Relaxed surfaces of ScZr3N4 (C2/m)

Miller indices refer to the conventional cell with roughly a = 10.7 Å, b = 3.2 Å, c = 5.6 Å, beta = 100.0°. A slab's termination, or an adsorbate's site, needn't be the most stable one. Unless it was free, the lattice is the bulk crystal's, which may come from another functional.

A (31-1) slab (20 N, 5 Sc and 15 Zr atoms), relaxed in r2SCAN:
40
Lattice="6.4508 0 0 -3.2221 6.4545 0 0 0 24.1463" pbc="T T F"
N 1.616 1.621 7.514
N 4.835 1.619 7.478
N -1.622 4.832 7.471
N 1.612 4.833 7.472
Zr -0.004 3.206 7.619
Zr 3.215 3.251 7.612
Zr 0.002 6.448 7.62
Sc 3.23 6.448 7.584
N 0.003 0.007 9.776
N 3.202 0.021 9.778
Sc 1.602 1.601 9.815
Zr 4.835 1.59 9.799
N 0.008 3.203 9.773
N 3.218 3.208 9.776
Zr 1.615 4.834 9.8
Zr -1.617 4.862 9.799
Zr 3.215 0.003 12.042
N 1.618 1.619 12.049
N 4.821 1.622 12.072
Zr -0.004 3.218 12.073
Sc 3.221 3.218 12.073
N -1.627 4.816 12.097
N 1.621 4.813 12.074
Zr 3.227 6.432 12.104
Zr 1.609 1.573 14.347
Zr 4.827 1.601 14.347
Sc -1.611 4.834 14.331
Zr 1.607 4.845 14.347
N -0.016 3.233 14.374
N 3.224 3.227 14.37
N -0.012 6.428 14.37
N 3.24 6.414 14.369
Zr -0.005 3.229 16.528
Zr 3.227 3.184 16.534
Zr 3.218 6.442 16.526
N -1.624 4.814 16.633
Sc -0.01 6.441 16.562
N 1.614 1.603 16.676
N 4.83 1.602 16.674
N 1.607 4.816 16.669

A (101) slab (20 N, 5 Sc and 15 Zr atoms), relaxed in r2SCAN:
40
Lattice="3.2232 0 0 0 12.9243 0 0 0 24.1552" pbc="T T F"
N 1.612 11.311 7.425
N 1.612 1.606 7.521
N 1.612 4.857 7.514
N 1.612 8.058 7.508
Sc 0 3.232 7.591
Zr 0 6.457 7.638
Zr 0 9.703 7.631
Zr 0 12.901 7.613
N 0 0.016 9.802
Zr 1.612 1.624 9.812
N 0 3.222 9.772
Zr 1.612 4.816 9.819
N 0 6.479 9.765
Sc 1.612 8.081 9.825
N 0 9.658 9.778
Zr 1.612 11.318 9.798
N 1.612 8.082 12.04
Sc 0 0 12.078
N 1.612 1.595 12.074
Zr 0 3.237 12.105
N 1.612 4.842 12.115
Zr 0 6.462 12.078
Zr 0 9.687 12.05
N 1.612 11.33 12.081
Sc 1.612 4.843 14.33
Zr 1.612 8.108 14.337
Zr 1.612 11.3 14.343
Zr 1.612 1.606 14.357
N 0 3.267 14.377
N 0 6.446 14.39
N 0 9.702 14.384
N 0 12.908 14.353
Zr 0 0.023 16.542
Zr 0 3.221 16.525
Zr 0 6.467 16.518
N 1.612 4.866 16.647
N 1.612 8.067 16.641
Sc 0 9.692 16.564
N 1.612 11.319 16.634
N 1.612 1.613 16.73
